Relaxed crystal structures

Rb5Au3O2 (Pbam), relaxed in PBE:
{"group": "Pbam", "cell": {"a": 7.54, "b": 14.539, "c": 5.792}, "sites": [["Rb", "2a", 0, 0, 0], ["Rb", "4g", 0.1196, 0.266, 0], ["Rb", "4h", 0.1712, 0.6026, 0.5], ["Au", "2c", 0, 0.5, 0], ["Au", "4h", 0.1406, 0.8542, 0.5], ["O", "4g", 0.1713, 0.6081, 0]]}

Rb3AuTe2 (R-3c), relaxed in PBE:
{"group": "R-3c", "cell": {"a": 10.033, "c": 19.711}, "sites": [["Rb", "18e", 0.2964, 0, 0.25], ["Au", "6b", 0, 0, 0], ["Te", "12c", 0, 0, 0.1331]]}

Rb3Au3As2 (R-3m), relaxed in PBE:
{"group": "R-3m", "cell": {"a": 6.541, "c": 20.671}, "sites": [["Rb", "6c", 0, 0, 0.0862], ["Rb", "3b", 0, 0, 0.5], ["Au", "9e", 0.5, 0, 0], ["As", "6c", 0, 0, 0.2527]]}

Rb3Au3P2 (R-3m), relaxed in PBE:
{"group": "R-3m", "cell": {"a": 6.58, "c": 19.812}, "sites": [["Rb", "6c", 0, 0, 0.0893], ["Rb", "3b", 0, 0, 0.5], ["Au", "9e", 0.5, 0, 0], ["P", "6c", 0, 0, 0.2591]]}

Rb2Au2Si (Fd-3m), relaxed in PBE:
{"group": "Fd-3m", "origin": 2, "cell": {"a": 11.141}, "sites": [["Rb", "16d", 0.5, 0.5, 0.5], ["Au", "16c", 0, 0, 0], ["Si", "8a", 0.125, 0.125, 0.125]]}
